Relaxed structures: Fd-3m YIr2(111) on C2/c ZnSiO3(100)

2 cells of YIr2(111) on 1 of ZnSiO3(100), with [10-1] along [001]; the film is strained by −0.5% and −1.0% in the plane and +0.8% along its normal. The learned potential PET-MAD placed the film on the substrate, for up to three pairs of terminations. DFT then relaxed up to 6 Å on each side of the interface, with the rest of the substrate held and the rest of the film rigid, and the same atoms of each slab alone.

The interface (24 Ir, 48 O, 16 Si, 12 Y and 16 Zn atoms), relaxed in r2SCAN+rVV10:
116
Lattice="5.2836 0 0 0 9.1084 0 0 0 44.8" pbc="T T F"
Zn 5.172 0.915 7.133
O 3.457 6.562 7.425
O 0.855 2.437 7.465
Zn 0.038 6.565 7.465
O 3.376 0.818 7.609
O 1.326 5.003 7.711
O 0.697 8.326 7.665
O 4.047 4.088 7.751
Si 0.297 3.71 8.192
Si 2.955 5.248 8.164
Si 3.31 0.793 9.19
Si 0.705 8.4 9.304
O 4.833 0.364 9.758
O 0.362 3.775 9.829
O 2.956 5.303 9.805
O 2.199 8.814 9.769
O 0.28 6.927 9.862
O 2.929 2.171 9.954
Zn 3.976 6.663 10.934
Zn 1.35 2.385 10.963
Zn 3.999 3.555 10.965
Zn 1.368 5.464 11.003
O 5.099 2.204 12.081
O 2.351 3.783 12.097
O 4.993 5.326 12.097
O 2.457 6.904 12.081
O 3.324 0.255 12.268
O 0.682 8.853 12.268
Si 4.79 0.774 12.761
Si 2.149 8.335 12.761
Si 2.346 3.781 13.729
Si 4.987 5.328 13.729
O 3.812 4.299 14.221
O 1.171 4.809 14.221
O 4.785 0.771 14.392
O 2.037 2.35 14.409
O 4.679 6.758 14.409
O 2.143 8.337 14.392
Zn 3.119 0.946 15.511
Zn 0.477 2.155 15.511
Zn 3.119 6.954 15.511
Zn 0.477 8.162 15.511
O 1.452 0.771 16.631
O 4.2 2.35 16.614
O 1.559 6.758 16.614
O 4.094 8.337 16.631
O 2.425 4.299 16.801
O 5.067 4.809 16.801
Si 3.892 3.781 17.294
Si 1.25 5.328 17.294
Si 1.447 0.774 18.262
Si 4.089 8.335 18.262
O 2.913 0.255 18.755
O 0.272 8.853 18.755
O 1.132 2.2 18.939
O 3.881 3.776 18.923
O 1.238 5.341 18.928
O 3.771 6.914 18.952
Zn 4.845 2.378 20.027
Zn 2.212 3.582 20.029
Zn 4.872 5.538 20.039
Zn 2.19 6.763 20.03
O 3.192 5.338 21.107
O 3.305 2.207 21.153
O 0.55 3.727 21.164
O 0.676 6.887 21.209
O 1.625 0.179 21.376
O 4.255 8.887 21.385
Si 3.057 0.781 21.871
Si 0.412 8.323 21.929
Si 3.146 5.334 22.71
Si 0.55 3.672 22.788
O 1.874 4.485 23.269
O 4.471 4.477 23.294
O 3.069 0.847 23.502
O 0.412 2.247 23.517
O 0.42 8.383 23.541
O 3.299 6.655 23.592
Zn 4.013 8.249 24.629
Zn 4.065 2.246 24.773
Y 1.362 0.739 24.988
Y 4.039 5.378 25.448
Ir 4.065 0.698 26.81
Ir 2.73 3.063 26.775
Ir 0.157 3.06 26.937
Ir 0.039 7.552 26.947
Ir 2.691 7.626 26.94
Ir 1.424 5.269 27.017
Y 1.396 0.77 28.434
Y 4.015 5.294 28.598
Ir 4.004 2.258 28.981
Ir 1.377 6.843 29.055
Y 4.021 8.37 29.616
Y 1.367 3.78 29.657
Ir 0.045 1.509 31.215
Ir 2.685 1.516 31.217
Ir 4.009 3.791 31.211
Ir 0.043 6.071 31.217
Ir 2.687 6.063 31.215
Ir 1.367 8.345 31.211
Y 1.367 3.791 32.886
Y 4.008 8.345 32.886
Ir 1.369 0.755 33.396
Ir 4.011 5.31 33.396
Y 4.008 2.275 33.959
Y 1.366 6.83 33.959
Ir 0.051 0.009 35.594
Ir 2.682 0.004 35.595
Ir 1.366 2.268 35.591
Ir 0.04 4.558 35.595
Ir 2.692 4.563 35.594
Ir 4.008 6.823 35.591
Y 4.008 2.283 37.261
Y 1.366 6.837 37.261
Ir 1.374 3.797 37.665
Ir 4.016 8.351 37.665

The strained slab of Fd-3m YIr2(111) alone (24 Ir and 12 Y atoms), relaxed in r2SCAN+rVV10:
36
Lattice="5.2836 0 0 0 9.1084 0 0 0 25.6" pbc="T T F"
Y 1.384 0.824 6.711
Y 4.026 5.378 6.711
Ir 4.029 0.766 8.135
Ir 0.077 3.092 8.14
Ir 2.689 3.086 8.138
Ir 1.387 5.321 8.135
Ir 0.047 7.64 8.138
Ir 2.719 7.646 8.14
Y 1.383 0.802 9.833
Y 4.025 5.357 9.833
Ir 4.026 2.319 10.256
Ir 1.384 6.873 10.256
Y 1.382 3.843 10.871
Y 4.024 8.397 10.871
Ir 0.062 1.556 12.459
Ir 2.701 1.563 12.462
Ir 4.026 3.837 12.455
Ir 0.06 6.117 12.462
Ir 2.704 6.11 12.459
Ir 1.384 8.391 12.455
Y 1.383 3.837 14.13
Y 4.025 8.391 14.13
Ir 1.385 0.802 14.641
Ir 4.027 5.356 14.641
Y 4.024 2.322 15.203
Y 1.383 6.876 15.203
Ir 2.699 0.05 16.839
Ir 0.068 0.055 16.838
Ir 1.383 2.315 16.836
Ir 0.057 4.604 16.839
Ir 2.709 4.61 16.838
Ir 4.025 6.869 16.836
Y 4.025 2.329 18.505
Y 1.383 6.883 18.505
Ir 1.391 3.843 18.909
Ir 4.033 8.398 18.909

The interface (24 Ir, 48 O, 16 Si, 12 Y and 16 Zn atoms), relaxed in r2SCAN+rVV10:
116
Lattice="5.2836 0 0 0 9.1084 0 0 0 44.8" pbc="T T F"
Zn 5.172 0.915 7.246
O 3.457 6.562 7.538
O 0.855 2.437 7.578
Zn 0.038 6.565 7.578
O 3.376 0.818 7.722
O 1.326 5.003 7.824
O 0.697 8.326 7.778
O 4.047 4.088 7.864
Si 0.297 3.71 8.305
Si 2.955 5.248 8.277
Si 3.31 0.793 9.303
Si 0.705 8.4 9.417
O 4.833 0.364 9.871
O 0.362 3.775 9.942
O 2.956 5.303 9.918
O 2.199 8.814 9.882
O 0.28 6.927 9.975
O 2.929 2.171 10.067
Zn 3.976 6.663 11.047
Zn 1.35 2.385 11.076
Zn 3.999 3.555 11.078
Zn 1.368 5.464 11.116
O 5.099 2.204 12.194
O 2.351 3.783 12.21
O 4.993 5.326 12.21
O 2.457 6.904 12.194
O 3.324 0.255 12.381
O 0.682 8.853 12.381
Si 4.79 0.774 12.874
Si 2.149 8.335 12.874
Si 2.346 3.781 13.842
Si 4.987 5.328 13.842
O 3.812 4.299 14.334
O 1.171 4.809 14.334
O 4.785 0.771 14.505
O 2.037 2.35 14.522
O 4.679 6.758 14.522
O 2.143 8.337 14.505
Zn 3.119 0.946 15.624
Zn 0.477 2.155 15.624
Zn 3.119 6.954 15.624
Zn 0.477 8.162 15.624
O 1.452 0.771 16.744
O 4.2 2.35 16.727
O 1.559 6.758 16.727
O 4.094 8.337 16.744
O 2.425 4.299 16.915
O 5.067 4.809 16.915
Si 3.892 3.781 17.407
Si 1.25 5.328 17.407
Si 1.447 0.774 18.375
Si 4.089 8.335 18.375
O 2.913 0.255 18.868
O 0.272 8.853 18.868
O 3.879 3.764 19.039
O 1.226 5.331 19.032
O 3.761 6.913 19.044
O 1.127 2.189 19.071
Zn 4.846 5.533 20.128
Zn 2.158 6.78 20.09
Zn 4.832 2.343 20.153
Zn 2.222 3.558 20.164
O 3.151 5.392 21.186
O 3.3 2.166 21.275
O 0.548 3.726 21.261
O 0.655 6.889 21.26
O 4.442 8.99 21.718
O 1.779 0.059 21.803
Si 3.174 0.81 22.169
Si 0.509 8.211 22.198
Si 3.088 5.497 22.791
Si 0.483 3.823 22.87
O 4.306 4.489 23.256
O 1.629 4.923 23.313
O 3.158 6.882 23.579
O 3.294 1.068 23.761
O 0.694 2.539 23.794
O 0.512 7.885 23.799
Zn 4.229 7.752 25.136
Ir 1.955 0.269 25.292
Y 1.611 6.442 25.33
Zn 1.952 3.314 25.42
Ir 4.214 4.647 25.42
Y 4.576 1.758 25.457
Ir 0.436 8.55 27.228
Ir 1.837 1.713 27.417
Ir 4.406 6.262 27.361
Ir 0.446 3.988 27.47
Ir 3.082 8.542 27.464
Ir 3.15 4.001 27.691
Y 1.725 6.284 28.927
Y 4.439 1.672 28.986
Ir 4.395 7.774 29.609
Ir 1.718 3.192 29.664
Y 1.764 0.165 30.138
Y 4.389 4.752 30.204
Ir 4.403 0.16 31.808
Ir 0.437 2.44 31.814
Ir 3.081 2.433 31.812
Ir 1.761 4.714 31.808
Ir 0.439 6.987 31.812
Ir 3.078 6.994 31.814
Y 1.76 0.16 33.419
Y 4.402 4.715 33.419
Ir 4.403 1.68 34.02
Ir 1.761 6.235 34.02
Y 1.762 3.2 34.427
Y 4.404 7.754 34.427
Ir 0.473 0.915 36.156
Ir 3.06 0.909 36.159
Ir 4.403 3.232 36.156
Ir 0.418 5.463 36.159
Ir 3.115 5.47 36.156
Ir 1.762 7.786 36.156
Y 1.768 3.202 37.582
Y 4.41 7.756 37.582

The strained slab of Fd-3m YIr2(111) alone (24 Ir and 12 Y atoms), relaxed in r2SCAN+rVV10:
36
Lattice="5.2836 0 0 0 9.1084 0 0 0 25.6" pbc="T T F"
Ir 1.71 0.138 6.689
Ir 4.352 4.692 6.689
Y 4.35 1.642 7.091
Y 1.708 6.196 7.091
Ir 1.708 1.67 8.748
Ir 4.35 6.224 8.748
Ir 0.382 3.927 8.803
Ir 3.036 3.929 8.806
Ir 0.394 8.483 8.806
Ir 3.024 8.481 8.803
Y 4.35 1.658 10.4
Y 1.708 6.212 10.4
Ir 1.709 3.179 10.958
Ir 4.351 7.733 10.958
Y 1.708 0.147 11.474
Y 4.35 4.701 11.474
Ir 4.351 0.139 13.136
Ir 0.385 2.418 13.143
Ir 3.029 2.411 13.14
Ir 1.709 4.693 13.136
Ir 0.387 6.965 13.14
Ir 3.027 6.973 13.143
Y 1.708 0.139 14.747
Y 4.35 4.693 14.747
Ir 4.351 1.659 15.348
Ir 1.71 6.213 15.348
Y 1.71 3.178 15.755
Y 4.352 7.732 15.755
Ir 0.421 0.894 17.484
Ir 3.008 0.887 17.487
Ir 4.352 3.211 17.484
Ir 0.366 5.442 17.487
Ir 3.063 5.448 17.484
Ir 1.71 7.765 17.484
Y 1.717 3.181 18.91
Y 4.358 7.735 18.91

The interface (24 Ir, 48 O, 16 Si, 12 Y and 16 Zn atoms), relaxed in r2SCAN+rVV10:
116
Lattice="5.2836 0 0 0 9.1084 0 0 0 44.8" pbc="T T F"
Zn 5.172 0.915 7.105
O 0.855 2.437 7.436
Zn 0.038 6.565 7.437
O 3.457 6.562 7.397
O 3.376 0.818 7.581
O 0.697 8.326 7.636
O 4.047 4.088 7.723
O 1.326 5.003 7.683
Si 2.955 5.248 8.136
Si 0.297 3.71 8.164
Si 3.31 0.793 9.161
Si 0.705 8.4 9.276
O 4.833 0.364 9.729
O 2.199 8.814 9.741
O 0.362 3.775 9.801
O 2.956 5.303 9.777
O 0.28 6.927 9.833
O 2.929 2.171 9.925
Zn 1.35 2.385 10.934
Zn 3.999 3.555 10.937
Zn 3.976 6.663 10.906
Zn 1.368 5.464 10.975
O 5.099 2.204 12.052
O 2.351 3.783 12.069
O 4.993 5.326 12.069
O 2.457 6.904 12.052
O 3.324 0.255 12.24
O 0.682 8.853 12.24
Si 4.79 0.774 12.732
Si 2.149 8.335 12.732
Si 2.346 3.781 13.7
Si 4.987 5.328 13.7
O 3.812 4.299 14.193
O 1.171 4.809 14.193
O 4.785 0.771 14.364
O 2.037 2.35 14.38
O 4.679 6.758 14.38
O 2.143 8.337 14.364
Zn 3.119 0.946 15.483
Zn 0.477 2.155 15.483
Zn 3.119 6.954 15.483
Zn 0.477 8.162 15.483
O 1.452 0.771 16.603
O 4.2 2.35 16.586
O 1.559 6.758 16.586
O 4.094 8.337 16.603
O 2.425 4.299 16.773
O 5.067 4.809 16.773
Si 3.892 3.781 17.266
Si 1.25 5.328 17.266
Si 1.447 0.774 18.234
Si 4.089 8.335 18.234
O 2.913 0.255 18.727
O 0.272 8.853 18.727
O 1.131 2.215 18.875
O 3.889 3.811 18.9
O 1.248 5.319 18.902
O 3.775 6.904 18.911
Zn 4.87 2.39 19.985
Zn 2.214 3.588 19.976
Zn 4.858 5.528 20.031
Zn 2.228 6.717 20.029
O 3.311 2.214 21.052
O 0.596 3.716 21.139
O 0.649 6.933 21.073
O 1.5 0.298 21.238
O 3.221 5.425 21.23
O 4.122 8.849 21.324
Si 2.963 0.811 21.78
Si 0.339 8.365 21.757
Si 0.582 3.646 22.764
Si 3.214 5.256 22.844
O 2.006 4.236 23.291
O 4.634 4.569 23.28
O 2.898 0.951 23.387
O 0.428 8.35 23.362
O 0.282 2.225 23.474
O 3.119 6.479 23.887
Zn 3.843 2.353 24.592
Zn 4.888 7.132 24.625
Y 1.251 0.735 24.79
Y 2.811 5.561 26.087
Ir 2.954 2.484 26.828
Ir 0.438 6.951 26.864
Y 0.27 3.719 27.382
Y 3.293 8.657 27.465
Ir 1.694 1.667 29.033
Ir 4.401 6.186 28.987
Ir 1.762 6.253 29.015
Ir 4.317 1.67 29.125
Ir 3.007 3.924 29.057
Ir 0.485 8.47 29.091
Y 0.413 3.954 30.695
Y 3.06 8.482 30.728
Ir 0.397 0.906 31.209
Ir 3.054 5.459 31.177
Y 3.052 2.429 31.771
Y 0.41 6.983 31.771
Ir 1.721 0.156 33.417
Ir 4.389 0.164 33.428
Ir 0.415 2.415 33.422
Ir 1.747 4.719 33.428
Ir 4.363 4.71 33.417
Ir 3.057 6.969 33.422
Y 3.055 2.432 35.057
Y 0.413 6.986 35.057
Ir 0.412 3.949 35.536
Ir 3.054 8.504 35.536
Y 0.413 0.916 36.366
Y 3.055 5.47 36.366
Ir 3.053 0.931 37.668
Ir 1.752 3.186 37.666
Ir 4.363 3.19 37.675
Ir 0.411 5.485 37.668
Ir 1.722 7.745 37.675
Ir 4.394 7.74 37.666

The strained slab of Fd-3m YIr2(111) alone (24 Ir and 12 Y atoms), relaxed in r2SCAN+rVV10:
36
Lattice="5.2836 0 0 0 9.1084 0 0 0 25.6" pbc="T T F"
Y 0.39 0.87 7.094
Y 3.032 5.424 7.094
Ir 3.031 2.389 7.617
Ir 0.389 6.943 7.617
Y 0.391 3.924 8.334
Y 3.032 8.479 8.334
Ir 1.724 1.657 9.829
Ir 4.34 1.656 9.827
Ir 3.033 3.909 9.807
Ir 1.699 6.21 9.827
Ir 4.366 6.211 9.829
Ir 0.391 8.463 9.807
Y 0.391 3.919 11.546
Y 3.033 8.473 11.546
Ir 0.39 0.882 11.97
Ir 3.032 5.436 11.97
Y 3.032 2.404 12.56
Y 0.39 6.958 12.56
Ir 1.701 0.131 14.207
Ir 4.369 0.14 14.218
Ir 0.395 2.39 14.211
Ir 1.727 4.694 14.218
Ir 4.343 4.685 14.207
Ir 3.037 6.944 14.211
Y 3.035 2.407 15.847
Y 0.393 6.962 15.847
Ir 0.392 3.925 16.326
Ir 3.034 8.479 16.326
Y 0.393 0.891 17.156
Y 3.035 5.446 17.156
Ir 3.033 0.906 18.458
Ir 1.732 3.161 18.456
Ir 4.343 3.166 18.465
Ir 0.391 5.46 18.458
Ir 1.701 7.72 18.465
Ir 4.374 7.715 18.456
